Relaxed structures from a DFT study of NH3 adsorbed on a free monolayer of MoS2

They can include metastable forms and reference structures, such as a clean host or a free molecule. Learned potentials proposed many of the starting structures, and made any amorphous part.

A slab (H3Mo16NS32), relaxed in r2SCAN+rVV10 with the first atom held:
52
Lattice="12.6927 0 0 -6.3464 10.9922 0 0 0 20" pbc="T T F"
S 1.587 0.916 5
S 4.763 0.915 4.996
S 7.936 0.914 4.996
S 11.113 0.915 5
S 0.004 3.663 5.002
S 3.174 3.667 4.996
S 6.35 3.665 4.995
S 9.525 3.667 4.995
S -1.582 6.414 5.001
S 1.589 6.413 5.001
S 4.76 6.414 4.995
S 7.939 6.414 4.995
S -3.172 9.163 5.002
S 0.003 9.161 5.001
S 3.178 9.162 5.002
S 6.35 9.165 4.999
Mo 3.176 1.833 6.549
Mo 9.523 1.833 6.548
Mo 7.937 4.581 6.55
Mo 6.35 7.329 6.547
Mo 0.003 1.831 6.56
Mo 6.35 1.833 6.551
Mo -1.583 4.581 6.555
Mo 1.59 4.581 6.556
Mo 4.763 4.581 6.55
Mo -3.17 7.329 6.555
Mo 0.003 7.329 6.557
Mo 3.177 7.329 6.555
Mo -4.758 10.078 6.559
Mo -1.583 10.077 6.556
Mo 1.59 10.077 6.555
Mo 4.765 10.078 6.559
S 1.596 0.92 8.111
S 4.763 0.919 8.107
S 7.937 0.919 8.107
S 11.103 0.921 8.11
S 0.003 3.665 8.113
S 3.178 3.664 8.107
S 6.35 3.665 8.104
S 9.521 3.663 8.107
S -1.584 6.413 8.111
S 1.591 6.413 8.111
S 4.766 6.413 8.106
S 7.934 6.412 8.106
S -3.17 9.161 8.113
S 0.003 9.162 8.111
S 3.177 9.161 8.113
S 6.35 9.153 8.108
N 6.322 10.922 10.858
H 5.491 10.413 11.132
H -5.575 10.403 11.212
H -0.043 0.817 11.348

A slab (H3Mo16NS32), relaxed in r2SCAN+rVV10 with the first atom held:
52
Lattice="12.6927 0 0 -6.3464 10.9922 0 0 0 20" pbc="T T F"
S 1.587 0.916 5
S 4.758 0.913 5.003
S 7.933 0.911 5.001
S 11.108 0.913 5.003
S 0.003 3.658 5
S 3.17 3.658 5
S 6.347 3.658 4.996
S 9.519 3.658 4.996
S -1.584 6.41 4.996
S 1.587 6.406 5.003
S 4.758 6.41 4.996
S 7.933 6.408 4.995
S -3.17 9.157 4.996
S 0.001 9.157 5.001
S 3.173 9.157 5.001
S 6.344 9.157 4.996
Mo -1.587 4.576 6.548
Mo 4.76 4.576 6.548
Mo -4.76 10.072 6.548
Mo 0.002 1.829 6.56
Mo 3.172 1.829 6.56
Mo 6.347 1.828 6.556
Mo 9.52 1.828 6.555
Mo 1.587 4.574 6.56
Mo 7.933 4.576 6.55
Mo -3.173 7.325 6.55
Mo 0 7.324 6.555
Mo 3.173 7.324 6.556
Mo 6.346 7.325 6.551
Mo -1.587 10.072 6.556
Mo 1.587 10.072 6.557
Mo 4.76 10.072 6.556
S 1.587 0.905 8.11
S 4.76 0.912 8.113
S 7.933 0.913 8.111
S 11.106 0.912 8.113
S -0.007 3.664 8.11
S 3.18 3.664 8.11
S 6.346 3.663 8.107
S 9.52 3.663 8.107
S -1.588 6.407 8.107
S 1.587 6.408 8.113
S 4.762 6.407 8.107
S 7.933 6.408 8.105
S -3.175 9.156 8.107
S -0.001 9.156 8.111
S 3.174 9.156 8.111
S 6.349 9.156 8.107
N 1.576 2.745 10.857
H 0.797 2.212 11.225
H 2.423 2.341 11.241
H 1.498 3.684 11.231

A slab (H3Mo16NS32), relaxed in r2SCAN+rVV10 with the first atom held:
52
Lattice="12.6927 0 0 -6.3464 10.9922 0 0 0 20" pbc="T T F"
S 1.587 0.916 5
S 4.763 0.917 5.001
S 7.932 0.917 5
S 11.107 0.916 5
S 0.001 3.664 5.001
S 3.174 3.664 5.001
S 6.347 3.662 5.002
S 9.52 3.664 5.001
S -1.586 6.412 5.001
S 1.587 6.412 5.001
S 4.761 6.412 5.001
S 7.933 6.412 5.001
S -3.172 9.16 5.001
S 0 9.161 5.001
S 3.174 9.16 5
S 6.347 9.16 5
Mo 0.001 1.832 6.556
Mo 3.175 1.831 6.554
Mo 6.347 1.831 6.562
Mo 9.519 1.831 6.554
Mo -1.586 4.58 6.557
Mo 1.587 4.58 6.557
Mo 4.762 4.58 6.556
Mo 7.933 4.58 6.556
Mo -3.172 7.328 6.557
Mo 0.001 7.328 6.556
Mo 3.174 7.328 6.556
Mo 6.347 7.328 6.556
Mo -4.759 10.076 6.556
Mo -1.586 10.077 6.555
Mo 1.588 10.078 6.555
Mo 4.761 10.076 6.555
S 1.588 0.916 8.111
S 4.76 0.915 8.113
S 7.935 0.915 8.112
S 11.106 0.916 8.11
S 0.001 3.664 8.111
S 3.175 3.663 8.111
S 6.347 3.664 8.113
S 9.519 3.662 8.111
S -1.586 6.412 8.112
S 1.587 6.412 8.111
S 4.761 6.412 8.111
S 7.933 6.412 8.111
S -3.172 9.161 8.111
S 0.001 9.162 8.111
S 3.174 9.161 8.111
S 6.347 9.161 8.111
N 6.348 1.833 10.96
H 5.528 2.35 11.254
H 6.295 0.922 11.401
H 7.152 2.306 11.355
